Relaxed surfaces of CuNaO2 (Cmcm)

Miller indices refer to the conventional cell with roughly a = 2.7 Å, b = 6.3 Å, c = 10.7 Å. A slab's termination, or an adsorbate's site, needn't be the most stable one. Unless it was free, the lattice is the bulk crystal's, which may come from another functional.

A (011) slab (8 Cu, 8 Na and 16 O atoms), relaxed in r2SCAN+U:
32
Lattice="2.7278 0 0 0 12.3574 0 0 0 24.6459" pbc="T T F"
O 0 5.787 7.57
O 1.364 12.155 8.013
Cu 1.364 4.78 8.22
Cu 0 10.964 8.255
Na 0 1.546 8.39
Na 0 7.873 8.369
O 1.364 9.77 8.53
O 0 3.736 8.899
O 1.364 7.36 10.225
O 0 1.376 10.706
Na 1.364 3.296 10.862
Cu 1.364 0.2 11.043
Cu 0 6.406 10.983
Na 1.364 9.522 11.019
O 0 11.381 11.365
O 1.364 5.452 11.745
O 0 8.922 12.901
O 1.364 2.993 13.281
Cu 0 1.816 13.603
Na 0 4.852 13.626
Cu 1.364 7.968 13.663
Na 0 11.078 13.784
O 1.364 0.64 13.94
O 0 7.013 14.421
O 1.364 10.638 15.747
O 0 4.604 16.116
Na 1.364 0.47 16.256
Na 1.364 6.5 16.277
Cu 1.364 3.409 16.391
Cu 0 9.594 16.426
O 0 2.218 16.633
O 1.364 8.587 17.075

A (021) slab (16 Cu, 16 Na and 32 O atoms), relaxed in r2SCAN+U with the first 24 atoms held:
64
Lattice="5.4556 0 0 1.3639 11.0951 0 0 0 26.8711" pbc="T T F"
Cu 2.728 1.779 11.184
Cu 5.456 1.779 11.184
O 1.364 0.722 11.8
O 4.092 0.722 11.8
Na 1.364 4.777 11.945
Na 4.092 4.777 11.945
O 2.728 8.993 12.634
O 5.456 8.993 12.634
O 2.728 6.549 12.747
O 5.456 6.549 12.747
Cu 1.364 7.771 12.691
Cu 4.092 7.771 12.691
Na 1.364 10.765 13.436
Na 4.092 10.765 13.436
O 2.728 3.725 13.581
O 5.456 3.725 13.581
Cu 1.364 2.668 14.197
Cu 4.092 2.668 14.197
O 2.728 1.611 14.813
O 5.456 1.611 14.813
Na 2.728 5.667 14.958
Na 5.456 5.667 14.958
O 1.364 9.883 15.647
O 4.092 9.883 15.647
O 5.432 2.064 7.649
O 2.729 2.066 7.652
Na 2.712 9.245 7.862
Cu 1.353 1.006 8.184
Cu 4.08 0.956 8.155
O 1.378 10.952 8.698
O 4.055 10.952 8.699
Na 2.734 3.837 8.992
Na 5.455 3.832 8.995
O 1.388 8.07 9.497
O 4.066 8.07 9.494
Cu 2.728 6.839 9.625
Cu 5.455 6.867 9.575
O 1.353 5.63 9.654
O 4.103 5.631 9.658
Na 5.45 9.87 10.209
Na 2.72 9.94 10.485
O 1.365 2.859 10.615
O 4.091 2.859 10.621
O 1.364 7.444 15.643
O 4.091 7.443 15.653
Cu 2.728 8.667 15.651
Cu 5.456 8.667 15.65
Na 1.342 0.547 16.512
Na 4.114 0.547 16.512
O 1.351 4.704 16.741
O 4.106 4.706 16.746
Cu 2.728 3.597 17.246
Cu 5.456 3.578 17.281
O 1.385 2.513 17.814
O 4.072 2.514 17.815
Na 1.362 6.7 17.821
Na 4.093 6.699 17.837
O 2.716 8.222 18.69
O 5.467 8.223 18.692
Cu 4.091 9.431 18.695
Cu 1.364 9.459 18.714
O 2.744 10.657 18.681
O 5.438 10.657 18.681
Na 2.728 1.296 19.273

A (010) slab (8 Cu, 8 Na and 16 O atoms), relaxed in r2SCAN+U:
32
Lattice="2.7278 0 0 0 10.6411 0 0 0 27.3682" pbc="T T F"
Na 0 2.66 7.685
O 1.364 1.159 8.548
O 1.364 4.161 8.548
Cu 0 0.022 9.027
Cu 0 5.299 9.027
O 1.364 6.395 9.507
O 1.364 9.567 9.507
Na 0 7.981 10.52
Na 1.364 2.66 10.601
O 0 1.173 11.767
O 0 4.147 11.767
Cu 1.364 5.33 12.112
Cu 1.364 10.631 12.112
O 0 6.502 12.466
O 0 9.46 12.466
Na 0 2.66 13.668
Na 1.364 7.981 13.701
O 1.364 1.182 14.902
O 1.364 4.139 14.902
Cu 0 0.01 15.256
Cu 0 5.311 15.256
O 1.364 6.494 15.601
O 1.364 9.468 15.601
Na 1.364 2.66 16.848
Na 0 7.981 16.768
O 0 1.074 17.861
O 0 4.247 17.861
Cu 1.364 5.342 18.341
Cu 1.364 10.62 18.341
O 0 6.48 18.82
O 0 9.482 18.82
Na 1.364 7.981 19.683

A (010) slab (16 Cu, 16 Na and 32 O atoms), relaxed in r2SCAN+U:
64
Lattice="5.4556 0 0 0 10.6411 0 0 0 27.4022" pbc="T T F"
Na 4.037 2.66 7.671
Na 1.311 7.981 7.996
O 2.703 1.169 8.717
O 5.374 1.168 8.713
O 2.703 4.152 8.717
O 5.374 4.153 8.713
Cu 1.31 0.03 9
Cu 1.31 5.29 9
Cu 4.038 5.358 8.988
Cu 4.038 10.604 8.988
O 2.637 6.526 9.227
O 5.439 6.526 9.225
O 2.637 9.436 9.227
O 5.439 9.435 9.225
Na 4.038 7.981 10.413
Na 0.004 2.66 10.537
Na 2.702 2.66 10.544
Na 1.307 7.981 10.695
O 4.077 1.19 11.834
O 4.077 4.131 11.834
O 1.351 1.195 11.85
O 1.351 4.126 11.85
Cu 2.715 0.003 12.129
Cu 5.441 0.006 12.134
Cu 2.715 5.317 12.129
Cu 5.441 5.315 12.134
O 4.078 6.517 12.381
O 4.078 9.445 12.381
O 1.351 6.494 12.457
O 1.351 9.468 12.457
Na 1.386 2.66 13.711
Na 4.097 2.66 13.702
Na 2.722 7.981 13.7
Na 5.433 7.981 13.691
O 0.013 1.173 14.945
O 0.013 4.147 14.945
O 2.741 1.196 15.021
O 2.741 4.124 15.021
Cu 1.379 5.327 15.268
Cu 4.104 5.324 15.273
Cu 1.379 10.635 15.268
Cu 4.104 10.638 15.273
O 0.013 6.515 15.552
O 2.743 6.51 15.568
O 0.013 9.446 15.552
O 2.743 9.451 15.568
Na 0.057 2.66 16.707
Na 1.36 7.981 16.866
Na 4.118 7.981 16.858
Na 2.782 2.66 16.99
O 1.38 1.206 18.177
O 4.182 1.205 18.175
O 1.38 4.115 18.177
O 4.182 4.115 18.175
Cu 2.781 0.038 18.414
Cu 2.781 5.283 18.414
Cu 0.053 5.351 18.402
Cu 0.053 10.611 18.402
O 1.446 6.489 18.689
O 4.117 6.489 18.685
O 1.446 9.473 18.689
O 4.117 9.472 18.685
Na 0.053 2.66 19.406
Na 2.783 7.981 19.731
